Relaxed surfaces of OsTi2O6 (Pmma)

Miller indices refer to the conventional cell with roughly a = 6.5 Å, b = 3.0 Å, c = 19.4 Å. A slab's termination, or an adsorbate's site, needn't be the most stable one. Unless it was free, the lattice is the bulk crystal's, which may come from another functional.

A (001) slab (24 O, 4 Os and 8 Ti atoms, net moment 0.1 μB), relaxed in RPBE:
36
Lattice="3.0107 0 0 0 6.6215 0 0 0 33.9359" pbc="T T F"
O 1.505 4.966 7.338
Ti 0 4.966 8.398
O 0 0.42 8.493
O 0 2.89 8.493
Ti 1.505 1.655 8.846
O 1.505 4.966 9.912
O 1.505 1.655 10.67
Ti 1.505 4.966 11.764
O 0 3.654 11.942
O 0 6.278 11.942
Ti 0 1.655 12.07
O 1.505 1.655 13.29
O 1.505 4.966 13.963
O 0 0.317 15.317
O 0 2.994 15.317
Os 0 4.966 15.272
Os 1.505 1.655 15.351
O 1.505 4.966 16.624
O 1.505 1.655 17.312
O 0 3.628 18.619
Os 1.505 4.966 18.585
O 0 6.305 18.619
Os 0 1.655 18.664
O 1.505 1.655 19.973
O 1.505 4.966 20.645
Ti 0 4.966 21.865
O 0 0.343 21.993
O 0 2.968 21.993
Ti 1.505 1.655 22.172
O 1.505 4.966 23.266
O 1.505 1.655 24.023
Ti 1.505 4.966 25.089
O 0 3.731 25.443
O 0 6.201 25.443
Ti 0 1.655 25.538
O 1.505 1.655 26.598

A (001) slab with O added as an adsorbate (49 O, 8 Os and 16 Ti atoms, net moment 1.2 μB), relaxed in RPBE with the first 58 atoms held:
73
Lattice="6.0215 0 0 0 6.6215 0 0 0 33.9359" pbc="T T F"
O 1.505 4.966 6.088
O 4.516 4.966 6.088
Ti 0 4.966 7.148
Ti 3.011 4.966 7.148
O 0 0.42 7.243
O 3.011 0.42 7.243
O 0 2.89 7.243
O 3.011 2.89 7.243
Ti 1.505 1.655 7.596
Ti 4.516 1.655 7.596
O 1.505 4.966 8.662
O 4.516 4.966 8.662
O 1.505 1.655 9.42
O 4.516 1.655 9.42
Ti 1.505 4.966 10.514
Ti 4.516 4.966 10.514
O 0 3.654 10.692
O 3.011 3.654 10.692
O 0 6.278 10.692
O 3.011 6.278 10.692
Ti 0 1.655 10.82
Ti 3.011 1.655 10.82
O 1.505 1.655 12.04
O 4.516 1.655 12.04
O 1.505 4.966 12.713
O 4.516 4.966 12.713
Os 0 4.966 14.022
Os 3.011 4.966 14.022
O 0 0.317 14.067
O 3.011 0.317 14.067
Os 1.505 1.655 14.101
Os 4.516 1.655 14.101
O 0 2.994 14.067
O 3.011 2.994 14.067
O 1.505 4.966 15.374
O 4.516 4.966 15.374
O 1.505 1.655 16.062
O 4.516 1.655 16.062
Os 1.505 4.966 17.335
Os 4.516 4.966 17.335
Os 0 1.655 17.414
Os 3.011 1.655 17.414
O 0 3.628 17.369
O 3.011 3.628 17.369
O 0 6.305 17.369
O 3.011 6.305 17.369
O 1.505 1.655 18.723
O 4.516 1.655 18.723
O 1.505 4.966 19.395
O 4.516 4.966 19.395
Ti 0 4.966 20.615
Ti 3.011 4.966 20.615
O 0 0.343 20.743
O 3.011 0.343 20.743
O 0 2.968 20.743
O 3.011 2.968 20.743
Ti 1.505 1.655 20.922
Ti 4.516 1.655 20.922
O 1.505 4.966 21.779
O 4.516 4.966 21.937
O 1.505 1.655 22.729
O 4.516 1.655 22.732
Ti 4.516 4.966 23.802
O 3.075 3.699 24.188
O 5.958 3.699 24.188
O 3.075 6.233 24.188
O 5.958 6.233 24.188
Ti 3.017 1.655 24.298
Ti 6.015 1.655 24.298
Ti 1.505 4.966 24.579
O 1.505 1.655 25.328
O 4.516 1.655 25.355
O 1.505 4.966 26.262

A (001) slab with O added as an adsorbate (49 O, 8 Os and 16 Ti atoms), relaxed in RPBE with the first 58 atoms held:
73
Lattice="6.0215 0 0 0 6.6215 0 0 0 33.9359" pbc="T T F"
O 1.505 4.966 6.088
O 4.516 4.966 6.088
Ti 0 4.966 7.148
Ti 3.011 4.966 7.148
O 0 0.42 7.243
O 3.011 0.42 7.243
O 0 2.89 7.243
O 3.011 2.89 7.243
Ti 1.505 1.655 7.596
Ti 4.516 1.655 7.596
O 1.505 4.966 8.662
O 4.516 4.966 8.662
O 1.505 1.655 9.42
O 4.516 1.655 9.42
Ti 1.505 4.966 10.514
Ti 4.516 4.966 10.514
O 0 3.654 10.692
O 3.011 3.654 10.692
O 0 6.278 10.692
O 3.011 6.278 10.692
Ti 0 1.655 10.82
Ti 3.011 1.655 10.82
O 1.505 1.655 12.04
O 4.516 1.655 12.04
O 1.505 4.966 12.713
O 4.516 4.966 12.713
Os 0 4.966 14.022
Os 3.011 4.966 14.022
O 0 0.317 14.067
O 3.011 0.317 14.067
Os 1.505 1.655 14.101
Os 4.516 1.655 14.101
O 0 2.994 14.067
O 3.011 2.994 14.067
O 1.505 4.966 15.374
O 4.516 4.966 15.374
O 1.505 1.655 16.062
O 4.516 1.655 16.062
Os 1.505 4.966 17.335
Os 4.516 4.966 17.335
Os 0 1.655 17.414
Os 3.011 1.655 17.414
O 0 3.628 17.369
O 3.011 3.628 17.369
O 0 6.305 17.369
O 3.011 6.305 17.369
O 1.505 1.655 18.723
O 4.516 1.655 18.723
O 1.505 4.966 19.395
O 4.516 4.966 19.395
Ti 0 4.966 20.615
Ti 3.011 4.966 20.615
O 0 0.343 20.743
O 3.011 0.343 20.743
O 0 2.968 20.743
O 3.011 2.968 20.743
Ti 1.505 1.655 20.922
Ti 4.516 1.655 20.922
O 4.516 4.97 21.947
O 1.505 4.963 21.973
O 1.505 1.657 22.83
O 4.516 1.654 22.814
Ti 1.505 4.948 23.793
Ti 4.516 4.984 23.776
O 3.033 3.741 24.091
O 6 3.741 24.091
O 3.031 6.191 24.093
O 6.001 6.191 24.093
Ti 0.008 1.656 24.313
Ti 3.003 1.656 24.313
O 4.516 1.656 25.37
O 1.505 0.94 25.535
O 1.505 2.372 25.537

A (001) slab (48 O, 8 Os and 16 Ti atoms), relaxed in RPBE with the first 58 atoms held:
72
Lattice="6.0215 0 0 0 6.6215 0 0 0 33.9359" pbc="T T F"
O 1.505 4.966 6.088
O 4.516 4.966 6.088
Ti 0 4.966 7.148
Ti 3.011 4.966 7.148
O 0 0.42 7.243
O 3.011 0.42 7.243
O 0 2.89 7.243
O 3.011 2.89 7.243
Ti 1.505 1.655 7.596
Ti 4.516 1.655 7.596
O 1.505 4.966 8.662
O 4.516 4.966 8.662
O 1.505 1.655 9.42
O 4.516 1.655 9.42
Ti 1.505 4.966 10.514
Ti 4.516 4.966 10.514
O 0 3.654 10.692
O 3.011 3.654 10.692
O 0 6.278 10.692
O 3.011 6.278 10.692
Ti 0 1.655 10.82
Ti 3.011 1.655 10.82
O 1.505 1.655 12.04
O 4.516 1.655 12.04
O 1.505 4.966 12.713
O 4.516 4.966 12.713
Os 0 4.966 14.022
Os 3.011 4.966 14.022
O 0 0.317 14.067
O 3.011 0.317 14.067
Os 1.505 1.655 14.101
Os 4.516 1.655 14.101
O 0 2.994 14.067
O 3.011 2.994 14.067
O 1.505 4.966 15.374
O 4.516 4.966 15.374
O 1.505 1.655 16.062
O 4.516 1.655 16.062
Os 1.505 4.966 17.335
Os 4.516 4.966 17.335
Os 0 1.655 17.414
Os 3.011 1.655 17.414
O 0 3.628 17.369
O 3.011 3.628 17.369
O 0 6.305 17.369
O 3.011 6.305 17.369
O 1.505 1.655 18.723
O 4.516 1.655 18.723
O 1.505 4.966 19.395
O 4.516 4.966 19.395
Ti 0 4.966 20.615
Ti 3.011 4.966 20.615
O 0 0.343 20.743
O 3.011 0.343 20.743
O 0 2.968 20.743
O 3.011 2.968 20.743
Ti 1.505 1.655 20.922
Ti 4.516 1.655 20.922
O 1.505 4.966 22.017
O 4.516 4.966 22.017
O 1.505 1.655 22.773
O 4.516 1.655 22.773
Ti 1.505 4.966 23.84
Ti 4.516 4.966 23.84
O 0 3.731 24.193
O 3.011 3.731 24.193
O 0 6.201 24.193
O 3.011 6.201 24.193
Ti 0 1.655 24.289
Ti 3.011 1.655 24.289
O 1.505 1.655 25.349
O 4.516 1.655 25.349

A (001) slab with Cl added as an adsorbate (1 Cl, 48 O, 8 Os and 16 Ti atoms, net moment 0.3 μB), relaxed in RPBE with the first 58 atoms held:
73
Lattice="6.0215 0 0 0 6.6215 0 0 0 33.9359" pbc="T T F"
O 1.505 4.966 6.088
O 4.516 4.966 6.088
Ti 0 4.966 7.148
Ti 3.011 4.966 7.148
O 0 0.42 7.243
O 3.011 0.42 7.243
O 0 2.89 7.243
O 3.011 2.89 7.243
Ti 1.505 1.655 7.596
Ti 4.516 1.655 7.596
O 1.505 4.966 8.662
O 4.516 4.966 8.662
O 1.505 1.655 9.42
O 4.516 1.655 9.42
Ti 1.505 4.966 10.514
Ti 4.516 4.966 10.514
O 0 3.654 10.692
O 3.011 3.654 10.692
O 0 6.278 10.692
O 3.011 6.278 10.692
Ti 0 1.655 10.82
Ti 3.011 1.655 10.82
O 1.505 1.655 12.04
O 4.516 1.655 12.04
O 1.505 4.966 12.713
O 4.516 4.966 12.713
Os 0 4.966 14.022
Os 3.011 4.966 14.022
O 0 0.317 14.067
O 3.011 0.317 14.067
Os 1.505 1.655 14.101
Os 4.516 1.655 14.101
O 0 2.994 14.067
O 3.011 2.994 14.067
O 1.505 4.966 15.374
O 4.516 4.966 15.374
O 1.505 1.655 16.062
O 4.516 1.655 16.062
Os 1.505 4.966 17.335
Os 4.516 4.966 17.335
Os 0 1.655 17.414
Os 3.011 1.655 17.414
O 0 3.628 17.369
O 3.011 3.628 17.369
O 0 6.305 17.369
O 3.011 6.305 17.369
O 1.505 1.655 18.723
O 4.516 1.655 18.723
O 1.505 4.966 19.395
O 4.516 4.966 19.395
Ti 0 4.966 20.615
Ti 3.011 4.966 20.615
O 0 0.343 20.743
O 3.011 0.343 20.743
O 0 2.968 20.743
O 3.011 2.968 20.743
Ti 1.505 1.655 20.922
Ti 4.516 1.655 20.922
O 4.519 4.966 21.801
O 1.51 4.966 21.957
O 1.5 1.655 22.741
O 4.505 1.655 22.736
Ti 1.502 4.966 23.792
O 0.069 3.721 24.172
O 3.04 3.723 24.177
O 0.069 6.211 24.172
O 3.04 6.209 24.177
Ti 0.107 1.655 24.281
Ti 3.111 1.655 24.277
Ti 4.508 4.966 24.508
O 1.57 1.655 25.333
O 4.579 1.655 25.324
Cl 4.534 4.966 26.724
